Relaxed structures from a DFT study of C on O's site next to Cl on O's site in Ga2O3 (C2/m)

They can include metastable forms and reference structures, such as a clean host or a free molecule. Learned potentials proposed many of the starting structures, and made any amorphous part.

A periodic cell (CClGa68O100, charge +1), relaxed in HSE06:
170
Lattice="-3.3664 -4.563 -11.2802 -1.3865 -12.168 5.6401 -10.8923 6.084 -5.6401" pbc="T T T"
Ga -13.56 1.515 -15.27
O -13.092 -4.576 -13.476
O -13.12 -1.525 -13.491
O -13.138 1.499 -13.492
Ga -10.212 -3.063 -12.932
Ga -10.213 -0.033 -12.943
O -9.211 -4.586 -12.642
O -9.216 -1.551 -12.65
Ga -13.436 -6.087 -12.303
Ga -13.438 -3.043 -12.334
Ga -13.461 -0.012 -12.326
O -5.391 -4.574 -11.672
O -11.562 -0.015 -11.651
O -11.53 -6.092 -11.611
O -11.567 -3.043 -11.646
O -7.434 -6.088 -11.03
O -13.595 -7.606 -10.889
O -13.602 -4.585 -10.902
O -7.459 -3.074 -10.909
O -13.609 -1.524 -10.922
Ga -5.532 -6.091 -10.252
Ga -11.732 1.518 -10.255
Ga -11.703 -10.644 -10.2
Ga -11.766 -7.629 -10.17
Ga -11.757 -4.553 -10.197
Ga -5.556 -3.046 -10.247
Ga -11.713 -1.517 -10.245
Ga -8.987 -6.096 -10.096
O -3.631 -6.093 -9.953
O -9.841 -7.659 -9.852
O -9.837 -4.523 -9.945
O -9.798 -1.536 -9.901
O -9.805 1.508 -9.944
Ga -8.779 -9.158 -9.605
Ga -8.789 -3.042 -9.593
Ga -8.817 -0.014 -9.636
O -12.067 -12.176 -9.078
O -5.852 -7.618 -9.096
O -5.84 -4.564 -9.099
O -12.072 -3.023 -9.07
O -5.904 -1.534 -9.075
O -12.052 0.011 -9.084
O -11.933 3.088 -9.106
O -12.02 -9.142 -9.004
O -11.99 -6.088 -9.014
Cl -8.033 -6.068 -8.038
O -8.324 -12.235 -7.854
O -8.348 0.041 -7.864
O -8.329 -9.217 -7.829
O -8.356 -2.998 -7.809
Ga -5.452 -13.696 -7.297
Ga -5.443 -10.67 -7.301
Ga -5.453 -7.63 -7.296
Ga -5.447 -4.552 -7.301
Ga -11.598 -3.01 -7.301
Ga -5.458 -1.513 -7.3
Ga -11.601 0.018 -7.307
Ga -11.566 3.059 -7.309
Ga -11.545 -9.134 -7.209
Ga -11.525 -6.098 -7.218
O -4.447 -12.186 -7.012
O -10.583 -10.715 -7.01
O -4.462 -9.144 -7.003
O -4.494 -6.095 -6.998
O -10.574 -4.506 -7.02
O -4.468 -3.032 -7.007
O -10.605 -1.492 -7.007
O -10.601 1.531 -7.024
O -10.569 4.571 -7.049
Ga -8.69 -13.731 -6.676
Ga -8.668 -10.757 -6.685
Ga -2.566 -3.058 -6.719
Ga -8.689 -1.448 -6.69
Ga -8.697 1.547 -6.697
Ga -8.691 -7.852 -6.533
Ga -8.74 -4.38 -6.492
C -10.624 -7.612 -6.391
O -6.791 -13.72 -6.002
O -6.77 -10.706 -5.998
O -13.01 -9.169 -5.998
O -6.82 -7.651 -5.987
O -12.992 -6.044 -6.001
O -6.777 -4.488 -5.979
O -6.8 -1.488 -6.002
O -6.809 1.547 -6.014
O -8.841 -12.217 -5.272
O -2.734 -4.578 -5.274
O -2.749 -1.511 -5.297
O -8.855 0.025 -5.285
O -8.85 3.046 -5.296
O -8.756 -9.299 -5.185
O -8.758 -5.904 -5.211
O -8.858 -2.953 -5.208
O -10.968 -7.604 -4.857
Ga -13.196 -7.602 -4.68
Ga -6.947 -12.186 -4.587
Ga -6.935 -3.013 -4.573
Ga -6.969 0.026 -4.607
Ga -6.966 3.045 -4.592
Ga -6.905 -9.161 -4.538
Ga -6.942 -6.05 -4.54
O -5.031 -15.216 -4.287
O -5.038 -12.177 -4.269
O -5.021 -9.123 -4.266
O -5.048 -6.091 -4.266
O -11.174 -4.545 -4.299
O -5.044 -3.03 -4.252
O -11.195 -1.504 -4.259
O -5.066 0.021 -4.268
O -11.171 1.514 -4.28
Ga -4.065 -13.696 -3.973
Ga -4.061 -10.656 -3.975
Ga -10.165 -9.189 -4.011
Ga -4.038 -7.6 -3.972
Ga -10.141 -6.021 -4.017
Ga -4.072 -4.563 -3.99
Ga -4.083 -1.499 -4.01
Ga -10.187 0.002 -3.973
Ga -10.189 3.033 -3.987
Ga -10.226 -3.013 -3.932
O -7.251 -10.675 -3.407
O -7.295 -7.601 -3.426
O -7.25 -4.518 -3.385
O -7.308 -1.496 -3.446
O -7.31 1.525 -3.43
O -3.553 -1.519 -2.264
O -3.606 -13.691 -2.206
O -3.61 -10.632 -2.206
O -9.788 -9.084 -2.247
O -3.595 -7.592 -2.198
O -9.78 -6.105 -2.244
O -3.594 -4.562 -2.219
O -9.719 -3.045 -2.178
O -3.58 1.507 -2.222
Ga -6.877 -1.513 -1.689
Ga -6.821 -10.642 -1.634
Ga -6.832 -7.589 -1.648
Ga -6.82 -4.537 -1.608
O -5.85 -12.168 -1.352
O -5.847 -9.111 -1.364
O -5.842 -6.069 -1.356
O -11.971 -4.56 -1.378
O -5.845 -2.999 -1.306
Ga -3.944 -12.154 -1.073
Ga -3.891 -3.038 -1.106
Ga -3.898 -0.009 -1.103
Ga -3.935 -9.115 -1.043
Ga -10.063 -7.594 -1.03
Ga -3.933 -6.078 -1.038
Ga -10.068 -4.57 -1.036
O -2.046 -9.113 -0.364
O -8.189 -7.597 -0.37
O -2.047 -6.071 -0.366
O -2.027 -3.036 -0.39
O -8.192 -4.575 -0.341
O -4.108 -10.629 0.373
O -4.095 -7.601 0.368
O -10.225 -6.074 0.36
O -4.091 -4.547 0.365
Ga -2.213 -10.644 1.027
Ga -2.191 -4.576 1.038
Ga -2.213 -7.607 1.052
O -6.447 -9.122 1.367
O -6.422 -6.097 1.376
Ga -5.455 -10.634 1.65
Ga -5.44 -7.62 1.66
O -2.42 -12.207 2.174
O -2.527 -9.139 2.204
O -2.544 -6.088 2.206
Ga -2.056 -12.166 3.972

A periodic cell (CClGa68O100, charge -1), relaxed in HSE06:
170
Lattice="-3.3664 -4.563 -11.2802 -1.3865 -12.168 5.6401 -10.8923 6.084 -5.6401" pbc="T T T"
Ga -13.542 1.508 -15.202
O -13.1 -4.556 -13.492
O -13.119 -1.521 -13.485
O -13.128 1.488 -13.445
Ga -10.207 -3.03 -12.933
Ga -10.218 0.009 -12.933
O -9.254 -4.561 -12.62
O -9.236 -1.504 -12.626
Ga -13.443 -6.075 -12.325
Ga -13.443 -3.046 -12.331
Ga -13.466 -0.024 -12.293
O -11.557 -6.075 -11.649
O -11.56 -3.037 -11.647
O -11.553 -0.028 -11.632
O -5.456 -4.576 -11.502
O -13.597 -7.599 -10.919
O -7.488 -6.094 -10.891
O -13.613 -4.562 -10.936
O -7.474 -3.041 -10.888
O -13.62 -1.534 -10.913
Ga -11.718 -10.642 -10.226
Ga -11.715 -7.591 -10.217
Ga -5.622 -6.092 -10.176
Ga -11.712 -4.57 -10.234
Ga -5.622 -3.057 -10.164
Ga -11.71 -1.528 -10.24
Ga -11.703 1.49 -10.239
O -9.797 -7.616 -9.914
O -3.674 -6.072 -9.905
O -9.797 -4.557 -9.91
O -9.794 -1.527 -9.896
O -9.771 1.499 -9.912
Ga -8.802 -9.126 -9.62
Ga -8.838 -6.086 -9.599
Ga -8.816 -3.047 -9.597
Ga -8.792 -0.016 -9.617
O -12.085 -12.151 -9.062
O -12.058 -9.127 -9.082
O -5.91 -7.628 -9.074
O -11.999 -6.078 -9.091
O -12.044 -3.039 -9.094
O -5.882 -1.513 -9.063
O -12.041 -0.014 -9.07
O -11.984 3.039 -9.127
O -5.969 -4.583 -9.017
O -8.333 -12.175 -7.856
O -8.315 -9.14 -7.855
O -8.32 -6.089 -7.846
O -8.311 -3.034 -7.839
O -8.324 0.001 -7.846
Ga -5.45 -10.663 -7.32
Ga -11.553 -9.129 -7.324
Ga -5.468 -7.633 -7.293
Ga -11.629 -6.082 -7.257
Ga -5.492 -4.597 -7.261
Ga -11.545 -3.031 -7.335
Ga -5.409 -1.515 -7.28
Ga -11.567 0.009 -7.301
Ga -11.597 3.05 -7.344
O -10.552 -7.626 -7.057
O -10.552 -4.54 -7.057
O -4.463 -12.184 -7.042
O -10.579 -10.66 -7.028
O -4.465 -9.143 -7.025
O -4.489 -6.112 -7.002
O -4.509 -3.085 -7.018
O -10.566 -1.504 -7.028
O -10.589 1.538 -7.022
O -10.553 4.525 -6.941
Ga -8.699 -13.681 -6.676
Ga -8.672 -10.655 -6.701
Ga -8.685 -7.611 -6.696
Ga -8.69 -4.566 -6.69
Ga -2.604 -3.068 -6.667
Ga -8.658 -1.516 -6.687
Ga -8.669 1.513 -6.676
O -12.917 -9.254 -6.061
O -6.793 -13.715 -6.033
O -6.789 -10.667 -6.019
O -6.813 -7.617 -6.006
O -6.826 -4.578 -5.974
O -6.773 -1.506 -6.001
O -6.772 1.514 -5.996
C -12.986 -6.088 -5.939
O -8.836 -12.188 -5.277
O -8.837 -9.162 -5.279
O -8.864 -6.092 -5.282
O -2.727 -4.631 -5.257
O -8.836 -3.013 -5.278
O -2.797 -1.745 -5.254
O -8.833 0.016 -5.281
O -8.834 3.036 -5.258
Ga -13.017 -7.699 -4.842
Ga -6.946 -12.179 -4.614
Ga -6.973 -9.133 -4.594
Ga -6.995 -6.084 -4.587
Ga -6.982 -3.045 -4.579
Ga -6.934 0.007 -4.597
Ga -6.971 3.048 -4.571
O -5.07 -15.267 -4.312
O -5.041 -12.182 -4.315
O -5.07 -9.111 -4.32
O -5.081 -6.086 -4.267
O -11.158 -1.498 -4.285
O -5.03 0.002 -4.26
O -11.174 1.532 -4.283
O -11.138 -7.644 -4.189
O -11.139 -4.527 -4.201
O -5.102 -3.078 -4.24
Ga -4.087 -13.728 -4.031
Ga -4.087 -10.637 -4.026
Ga -10.159 -9.156 -3.958
Ga -4.083 -7.602 -3.987
Ga -10.21 -6.084 -3.98
Ga -4.075 -4.574 -3.978
Ga -10.165 -3.013 -3.966
Ga -4.088 -1.559 -3.978
Ga -10.177 0.018 -3.987
Ga -10.199 3.055 -3.984
O -7.273 -10.665 -3.438
O -7.334 -7.606 -3.442
O -7.351 -4.568 -3.423
O -7.3 -1.508 -3.437
O -7.294 1.521 -3.426
O -3.682 -13.781 -2.265
O -3.668 -10.572 -2.268
O -9.689 -9.147 -2.184
O -3.639 -7.582 -2.217
O -9.735 -6.083 -2.19
O -3.611 -4.558 -2.205
O -9.693 -3.014 -2.196
O -3.72 -1.541 -2.17
O -3.721 1.536 -2.173
Ga -6.808 -10.658 -1.656
Ga -6.869 -7.584 -1.672
Ga -6.857 -4.56 -1.663
Ga -6.852 -1.522 -1.661
O -5.795 -12.167 -1.366
O -5.897 -9.093 -1.394
O -5.87 -6.074 -1.376
O -5.882 -3.049 -1.355
O -11.936 -4.52 -1.324
Ga -3.837 -12.172 -1.146
Ga -3.989 -9.1 -1.056
Ga -3.947 -6.075 -1.051
Ga -10.026 -4.54 -1.053
Ga -10.03 -7.617 -1.046
Ga -3.963 -3.049 -1.028
Ga -3.986 -0.003 -1.027
O -2.024 -8.998 -0.44
O -2.031 -6.053 -0.38
O -8.186 -4.566 -0.353
O -2.042 -3.026 -0.385
O -8.188 -7.583 -0.349
O -4.182 -10.419 0.373
O -4.102 -7.537 0.354
O -10.257 -6.083 0.38
O -4.097 -4.55 0.358
Ga -2.129 -10.552 0.785
Ga -2.19 -7.576 1.018
Ga -2.191 -4.558 1.017
O -6.477 -9.084 1.399
O -6.437 -6.074 1.376
Ga -5.439 -7.593 1.649
Ga -5.467 -10.608 1.656
O -2.481 -9.122 2.134
O -2.53 -6.072 2.185
Cl -2.965 -12.167 2.515
Ga -2.101 -9.136 3.92
Ga -1.93 -12.162 4.457

A periodic cell (CClGa68O100, charge +1), relaxed in DD-r2SCAN (26.5% exact exchange):
170
Lattice="-3.3153 -4.5262 -11.2031 -1.3831 -12.0698 5.6015 -10.7797 6.0349 -5.6015" pbc="T T T"
Ga -13.401 1.501 -15.166
O -12.936 -4.542 -13.385
O -12.965 -1.515 -13.399
O -12.984 1.485 -13.4
Ga -10.1 -0.035 -12.856
Ga -10.097 -3.041 -12.843
O -9.1 -4.552 -12.557
O -9.104 -1.54 -12.566
Ga -13.287 -6.04 -12.219
Ga -13.289 -3.021 -12.25
Ga -13.31 -0.013 -12.241
O -5.318 -4.538 -11.588
O -11.435 -3.021 -11.563
O -11.43 -0.017 -11.568
O -11.396 -6.045 -11.528
O -7.346 -6.04 -10.953
O -13.464 -1.513 -10.851
O -13.452 -7.546 -10.821
O -13.459 -4.549 -10.833
O -7.373 -3.052 -10.839
Ga -5.466 -6.043 -10.181
Ga -5.487 -3.023 -10.177
Ga -11.587 -1.506 -10.176
Ga -11.605 1.503 -10.184
Ga -11.578 -10.562 -10.134
Ga -11.641 -7.57 -10.104
Ga -11.632 -4.515 -10.13
Ga -8.893 -6.049 -10.037
O -3.582 -6.046 -9.883
O -9.731 -4.485 -9.877
O -9.698 1.494 -9.874
O -9.737 -7.603 -9.785
O -9.691 -1.525 -9.831
Ga -8.713 -0.015 -9.569
Ga -8.675 -9.085 -9.536
Ga -8.684 -3.019 -9.527
O -11.947 -12.08 -9.016
O -5.785 -7.559 -9.031
O -11.873 -6.038 -8.957
O -5.774 -4.528 -9.035
O -11.954 -2.999 -9.008
O -5.841 -1.524 -9.013
O -11.931 0.008 -9.021
O -11.812 3.062 -9.044
O -11.906 -9.072 -8.948
Cl -7.947 -6.022 -7.987
O -8.224 -12.135 -7.799
O -8.23 -9.14 -7.773
O -8.257 -2.976 -7.756
O -8.248 0.039 -7.81
Ga -5.385 -10.585 -7.251
Ga -11.484 -2.986 -7.252
Ga -5.399 -1.503 -7.251
Ga -11.484 0.016 -7.257
Ga -11.45 3.032 -7.26
Ga -5.394 -13.586 -7.248
Ga -11.435 -9.067 -7.168
Ga -5.391 -7.571 -7.245
Ga -11.417 -6.045 -7.175
Ga -5.385 -4.516 -7.25
O -4.392 -12.089 -6.968
O -10.471 -10.63 -6.966
O -4.404 -9.074 -6.956
O -4.436 -6.046 -6.952
O -10.464 -4.469 -6.976
O -4.412 -3.008 -6.96
O -10.491 -1.482 -6.962
O -10.487 1.516 -6.979
O -10.457 4.533 -7.004
Ga -2.528 -3.034 -6.671
Ga -8.602 1.533 -6.651
Ga -8.595 -13.62 -6.63
Ga -8.574 -10.668 -6.637
Ga -8.595 -1.439 -6.644
Ga -8.594 -7.784 -6.484
Ga -8.646 -4.349 -6.451
C -10.517 -7.552 -6.366
O -6.715 -13.61 -5.957
O -6.694 -10.619 -5.952
O -12.875 -9.1 -5.955
O -12.857 -5.992 -5.959
O -6.723 -1.478 -5.958
O -6.732 1.533 -5.969
O -6.74 -7.589 -5.941
O -6.7 -4.453 -5.936
O -2.71 -1.5 -5.263
O -8.764 0.024 -5.253
O -8.76 3.02 -5.263
O -8.751 -12.12 -5.239
O -8.669 -9.223 -5.151
O -8.67 -5.864 -5.18
O -2.702 -4.542 -5.241
O -8.768 -2.931 -5.178
O -10.869 -7.544 -4.814
Ga -13.05 -7.542 -4.65
Ga -6.876 -12.09 -4.556
Ga -6.896 0.025 -4.577
Ga -6.895 3.019 -4.561
Ga -6.835 -9.09 -4.506
Ga -6.868 -6.004 -4.511
Ga -6.864 -2.99 -4.545
O -4.977 -15.094 -4.256
O -11.063 -4.51 -4.269
O -4.985 -12.081 -4.237
O -4.968 -9.05 -4.233
O -4.994 -6.043 -4.234
O -4.991 -3.005 -4.219
O -11.084 -1.493 -4.227
O -5.012 0.019 -4.235
O -11.059 1.499 -4.249
Ga -10.065 -9.112 -3.983
Ga -10.041 -5.98 -3.991
Ga -4.022 -4.527 -3.962
Ga -4.028 -1.488 -3.982
Ga -10.081 3.007 -3.959
Ga -4.015 -13.587 -3.946
Ga -4.012 -10.572 -3.948
Ga -3.987 -7.54 -3.944
Ga -10.118 -2.99 -3.906
Ga -10.077 0 -3.946
O -7.184 -10.592 -3.382
O -7.227 -7.542 -3.402
O -7.182 -4.483 -3.363
O -7.243 -1.485 -3.425
O -7.242 1.51 -3.406
O -3.559 -13.581 -2.192
O -3.565 -10.547 -2.191
O -9.686 -9.013 -2.232
O -3.549 -7.532 -2.183
O -9.678 -6.058 -2.23
O -3.548 -4.527 -2.204
O -9.615 -3.022 -2.165
O -3.507 -1.508 -2.247
O -3.535 1.494 -2.207
Ga -6.817 -1.502 -1.683
Ga -6.758 -10.558 -1.622
Ga -6.769 -7.529 -1.638
Ga -6.757 -4.5 -1.598
O -5.787 -9.038 -1.357
O -11.854 -4.523 -1.373
O -5.791 -12.072 -1.345
O -5.783 -6.02 -1.349
O -5.786 -2.974 -1.299
Ga -3.903 -12.057 -1.064
Ga -3.851 -3.015 -1.096
Ga -3.857 -0.009 -1.093
Ga -3.895 -9.042 -1.035
Ga -9.966 -7.534 -1.023
Ga -3.892 -6.031 -1.03
Ga -9.97 -4.535 -1.032
O -2.025 -9.039 -0.358
O -8.108 -7.536 -0.364
O -2.025 -6.023 -0.359
O -2.005 -3.015 -0.383
O -8.112 -4.54 -0.338
O -4.073 -10.544 0.367
O -4.06 -7.539 0.363
O -10.133 -6.027 0.352
O -4.056 -4.509 0.36
Ga -2.196 -10.557 1.02
Ga -2.196 -7.545 1.044
Ga -2.173 -4.539 1.031
O -6.391 -9.049 1.361
O -6.366 -6.048 1.37
Ga -5.403 -10.549 1.64
Ga -5.387 -7.559 1.65
O -2.407 -12.11 2.159
O -2.516 -9.065 2.19
O -2.533 -6.039 2.192
Ga -2.049 -12.069 3.944

A periodic cell (CClGa68O100, charge -1), relaxed in DD-r2SCAN (26.5% exact exchange):
170
Lattice="-3.3153 -4.5262 -11.2031 -1.3831 -12.0698 5.6015 -10.7797 6.0349 -5.6015" pbc="T T T"
Ga -13.378 1.497 -15.099
O -12.943 -4.518 -13.402
O -12.963 -1.509 -13.396
O -12.969 1.475 -13.355
Ga -10.09 -3.004 -12.846
Ga -10.104 0.012 -12.848
O -9.141 -4.523 -12.537
O -9.125 -1.489 -12.543
Ga -13.291 -6.025 -12.241
Ga -13.291 -3.021 -12.249
Ga -13.314 -0.024 -12.211
O -11.423 -6.026 -11.567
O -11.426 -3.012 -11.566
O -11.42 -0.028 -11.552
O -5.383 -4.537 -11.427
O -13.449 -7.537 -10.851
O -13.466 -4.525 -10.866
O -7.4 -6.045 -10.82
O -7.387 -3.013 -10.818
O -13.473 -1.522 -10.844
Ga -11.589 -10.555 -10.16
Ga -11.585 -4.533 -10.166
Ga -11.582 -1.516 -10.172
Ga -11.575 1.477 -10.171
Ga -11.587 -7.53 -10.15
Ga -5.551 -6.042 -10.11
Ga -5.551 -3.029 -10.098
O -9.688 -7.555 -9.845
O -3.622 -6.02 -9.838
O -9.688 -4.52 -9.841
O -9.686 -1.515 -9.827
O -9.663 1.486 -9.844
Ga -8.695 -9.052 -9.555
Ga -8.687 -0.017 -9.552
Ga -8.733 -6.037 -9.534
Ga -8.71 -3.022 -9.532
O -11.863 3.013 -9.065
O -11.963 -12.052 -9.003
O -11.937 -9.054 -9.023
O -5.843 -7.565 -9.013
O -11.876 -6.028 -9.031
O -5.901 -4.544 -8.959
O -11.923 -3.014 -9.033
O -5.814 -1.499 -9.001
O -11.918 -0.014 -9.009
O -8.231 -12.076 -7.803
O -8.211 -9.065 -7.803
O -8.216 -6.039 -7.794
O -8.207 -3.009 -7.788
O -8.222 0.002 -7.794
Ga -5.39 -10.576 -7.271
Ga -11.436 -9.053 -7.277
Ga -11.428 -3.007 -7.288
Ga -11.448 0.008 -7.253
Ga -11.479 3.025 -7.296
Ga -5.407 -7.571 -7.245
Ga -11.504 -6.032 -7.212
Ga -5.431 -4.56 -7.215
Ga -5.345 -1.502 -7.231
O -4.405 -12.085 -6.997
O -10.464 -10.573 -6.985
O -4.407 -9.069 -6.981
O -10.434 -7.565 -7.018
O -4.43 -6.062 -6.959
O -10.434 -4.501 -7.018
O -4.449 -3.062 -6.974
O -10.45 -1.492 -6.985
O -10.472 1.525 -6.979
O -10.437 4.486 -6.896
Ga -8.576 -10.567 -6.655
Ga -8.587 -7.549 -6.651
Ga -8.604 -13.569 -6.63
Ga -8.591 -4.529 -6.646
Ga -2.563 -3.045 -6.623
Ga -8.56 -1.504 -6.642
Ga -8.572 1.501 -6.632
O -6.715 -13.605 -5.988
O -6.71 -10.58 -5.974
O -12.781 -9.181 -6.018
O -6.733 -7.553 -5.961
O -6.693 -1.494 -5.957
O -6.693 1.504 -5.953
C -12.845 -6.039 -5.901
O -6.747 -4.541 -5.932
O -8.775 -6.042 -5.251
O -8.744 -12.088 -5.245
O -8.746 -9.087 -5.248
O -2.693 -4.594 -5.227
O -8.745 -2.988 -5.248
O -2.762 -1.733 -5.222
O -8.74 0.016 -5.25
O -8.742 3.011 -5.229
Ga -12.886 -7.638 -4.809
Ga -6.873 -12.079 -4.582
Ga -6.899 -9.059 -4.563
Ga -6.921 -6.034 -4.557
Ga -6.907 -3.019 -4.551
Ga -6.86 0.007 -4.567
Ga -6.897 3.024 -4.543
O -5.014 -15.145 -4.284
O -4.986 -12.083 -4.285
O -5.015 -9.036 -4.29
O -11.046 -1.483 -4.255
O -11.061 1.521 -4.254
O -11.027 -7.586 -4.157
O -5.026 -6.036 -4.237
O -11.028 -4.485 -4.17
O -5.046 -3.053 -4.21
O -4.975 0.003 -4.23
Ga -4.037 -13.616 -4.008
Ga -4.036 -10.549 -4.002
Ga -4.03 -7.539 -3.962
Ga -10.106 -6.034 -3.957
Ga -4.023 -4.536 -3.952
Ga -4.037 -1.546 -3.951
Ga -10.067 0.02 -3.961
Ga -10.09 3.032 -3.959
Ga -10.05 -9.084 -3.932
Ga -10.055 -2.985 -3.941
O -7.203 -10.577 -3.414
O -7.265 -7.543 -3.42
O -7.282 -4.53 -3.402
O -7.231 -1.495 -3.414
O -7.225 1.509 -3.404
O -3.64 -13.672 -2.253
O -3.625 -10.483 -2.255
O -9.582 -9.073 -2.171
O -3.59 -7.517 -2.205
O -9.632 -6.033 -2.18
O -3.563 -4.518 -2.192
O -9.586 -2.988 -2.184
O -3.675 -1.528 -2.157
O -3.676 1.526 -2.159
Ga -6.804 -7.521 -1.662
Ga -6.792 -4.522 -1.654
Ga -6.787 -1.508 -1.652
Ga -6.741 -10.57 -1.645
O -5.732 -12.068 -1.358
O -5.834 -9.017 -1.388
O -5.808 -6.023 -1.371
O -11.816 -4.479 -1.318
O -5.821 -3.023 -1.349
Ga -3.795 -12.073 -1.142
Ga -3.944 -9.024 -1.051
Ga -9.925 -4.502 -1.05
Ga -9.929 -7.556 -1.043
Ga -3.903 -6.023 -1.046
Ga -3.921 -3.023 -1.021
Ga -3.941 -0.002 -1.021
O -2 -8.922 -0.435
O -2.007 -6.002 -0.375
O -2.018 -2.998 -0.38
O -8.106 -7.521 -0.345
O -8.103 -4.53 -0.349
O -4.065 -7.474 0.347
O -4.142 -10.331 0.368
O -10.163 -6.033 0.369
O -4.059 -4.513 0.351
Ga -2.11 -10.465 0.779
Ga -2.171 -7.513 1.009
Ga -2.172 -4.52 1.009
O -6.418 -9.009 1.392
O -6.379 -6.025 1.369
Ga -5.413 -10.521 1.644
Ga -5.383 -7.532 1.637
O -2.468 -9.045 2.12
O -2.516 -6.021 2.17
Cl -2.935 -12.068 2.495
Ga -2.092 -9.061 3.891
Ga -1.913 -12.063 4.431

A periodic cell (CClGa68O100, charge +1), relaxed in r2SCAN:
170
Lattice="-3.3555 -4.5596 -11.2827 -1.3864 -12.1589 5.6413 -10.8701 6.0794 -5.6413" pbc="T T T"
Ga -13.524 1.512 -15.271
O -13.044 -4.575 -13.479
O -13.074 -1.526 -13.494
O -13.094 1.496 -13.495
Ga -10.193 -3.063 -12.937
Ga -10.193 -0.035 -12.949
O -9.191 -1.552 -12.657
O -9.186 -4.584 -12.648
Ga -13.406 -6.084 -12.307
Ga -13.408 -3.044 -12.337
Ga -13.43 -0.014 -12.329
O -5.373 -4.572 -11.667
O -11.5 -6.09 -11.606
O -11.538 -3.043 -11.643
O -11.533 -0.017 -11.648
O -7.417 -6.085 -11.032
O -13.572 -7.602 -10.901
O -13.578 -4.581 -10.913
O -7.444 -3.075 -10.918
O -13.583 -1.524 -10.931
Ga -5.519 -6.088 -10.252
Ga -11.708 1.514 -10.256
Ga -11.68 -10.639 -10.204
Ga -11.746 -7.626 -10.174
Ga -11.736 -4.549 -10.201
Ga -5.542 -3.045 -10.248
Ga -11.689 -1.517 -10.247
Ga -8.976 -6.094 -10.106
O -3.62 -6.091 -9.955
O -9.821 -4.518 -9.941
O -9.779 -1.536 -9.899
O -9.786 1.505 -9.942
O -9.828 -7.658 -9.838
Ga -8.753 -9.152 -9.6
Ga -8.763 -3.041 -9.594
Ga -8.792 -0.015 -9.635
O -12.06 -12.169 -9.08
O -5.847 -7.615 -9.097
O -5.835 -4.561 -9.1
O -12.067 -3.02 -9.072
O -5.907 -1.535 -9.077
O -12.044 0.008 -9.086
O -11.926 3.082 -9.108
O -12.02 -9.14 -9.011
O -11.989 -6.082 -9.02
Cl -8.016 -6.065 -8.044
O -8.288 -12.224 -7.854
O -8.312 0.038 -7.865
O -8.292 -9.205 -7.827
O -8.32 -2.999 -7.811
Ga -5.445 -13.687 -7.302
Ga -5.437 -10.664 -7.305
Ga -5.443 -7.628 -7.299
Ga -5.436 -4.549 -7.303
Ga -11.581 -3.008 -7.306
Ga -5.45 -1.513 -7.304
Ga -11.582 0.016 -7.312
Ga -11.548 3.054 -7.314
Ga -11.529 -9.132 -7.221
Ga -11.511 -6.091 -7.228
O -10.544 4.566 -7.066
O -4.435 -12.178 -7.02
O -10.56 -10.708 -7.019
O -4.448 -9.141 -7.008
O -4.48 -6.092 -7.004
O -10.553 -4.502 -7.029
O -4.455 -3.03 -7.01
O -10.58 -1.492 -7.014
O -10.577 1.528 -7.031
Ga -8.67 -13.72 -6.679
Ga -8.648 -10.744 -6.686
Ga -2.557 -3.056 -6.72
Ga -8.67 -1.451 -6.692
Ga -8.677 1.543 -6.699
Ga -8.673 -7.834 -6.532
Ga -8.722 -4.384 -6.501
C -10.606 -7.608 -6.423
O -6.774 -13.71 -5.997
O -6.753 -10.696 -5.992
O -12.981 -9.169 -5.998
O -6.8 -7.643 -5.981
O -12.964 -6.035 -6.001
O -6.759 -4.489 -5.976
O -6.781 -1.49 -5.997
O -6.791 1.544 -6.009
O -8.826 -12.209 -5.278
O -2.731 -4.576 -5.281
O -2.74 -1.512 -5.304
O -8.838 0.024 -5.292
O -8.835 3.042 -5.303
O -8.743 -9.29 -5.191
O -8.745 -5.913 -5.221
O -8.842 -2.953 -5.217
O -10.964 -7.6 -4.85
Ga -13.158 -7.598 -4.681
Ga -6.935 -12.179 -4.587
Ga -6.923 -3.012 -4.575
Ga -6.955 0.024 -4.607
Ga -6.953 3.042 -4.592
Ga -6.894 -9.156 -4.539
Ga -6.927 -6.049 -4.544
O -5.021 -15.205 -4.285
O -5.03 -12.169 -4.266
O -5.012 -9.117 -4.262
O -5.038 -6.088 -4.261
O -11.154 -4.544 -4.297
O -11.174 -1.505 -4.256
O -5.056 0.019 -4.262
O -11.149 1.509 -4.277
O -5.035 -3.028 -4.244
Ga -4.052 -13.687 -3.97
Ga -4.049 -10.649 -3.974
Ga -10.146 -9.181 -4.007
Ga -4.023 -7.596 -3.97
Ga -10.121 -6.023 -4.015
Ga -4.058 -4.561 -3.987
Ga -4.064 -1.499 -4.008
Ga -10.16 -0.001 -3.971
Ga -10.164 3.028 -3.985
Ga -10.201 -3.013 -3.931
O -7.253 -10.669 -3.407
O -7.297 -7.597 -3.427
O -7.252 -4.517 -3.388
O -7.312 -1.496 -3.448
O -7.312 1.522 -3.431
O -3.528 -1.519 -2.263
O -3.581 -13.681 -2.207
O -3.587 -10.625 -2.207
O -9.75 -9.08 -2.246
O -3.57 -7.587 -2.198
O -9.743 -6.102 -2.244
O -3.569 -4.56 -2.219
O -9.683 -3.044 -2.18
O -3.554 1.505 -2.223
Ga -6.824 -7.584 -1.652
Ga -6.87 -1.513 -1.693
Ga -6.812 -10.635 -1.637
Ga -6.813 -4.534 -1.612
O -5.837 -12.161 -1.356
O -5.834 -9.104 -1.369
O -5.829 -6.065 -1.361
O -11.947 -4.557 -1.386
O -5.833 -2.997 -1.305
Ga -3.935 -12.146 -1.073
Ga -3.882 -3.037 -1.105
Ga -3.888 -0.009 -1.103
Ga -3.927 -9.109 -1.043
Ga -10.044 -7.59 -1.031
Ga -3.924 -6.075 -1.038
Ga -10.049 -4.568 -1.039
O -2.04 -9.106 -0.358
O -8.17 -7.592 -0.363
O -2.041 -6.068 -0.36
O -2.019 -3.036 -0.383
O -8.175 -4.572 -0.337
O -4.106 -10.622 0.366
O -4.091 -7.595 0.363
O -10.211 -6.072 0.353
O -4.087 -4.542 0.361
Ga -2.212 -10.636 1.028
Ga -2.187 -4.573 1.039
Ga -2.211 -7.601 1.052
O -6.438 -9.116 1.374
O -6.413 -6.092 1.382
Ga -5.442 -10.626 1.653
Ga -5.426 -7.614 1.665
O -2.435 -12.197 2.175
O -2.541 -9.132 2.204
O -2.558 -6.084 2.206
Ga -2.06 -12.158 3.97
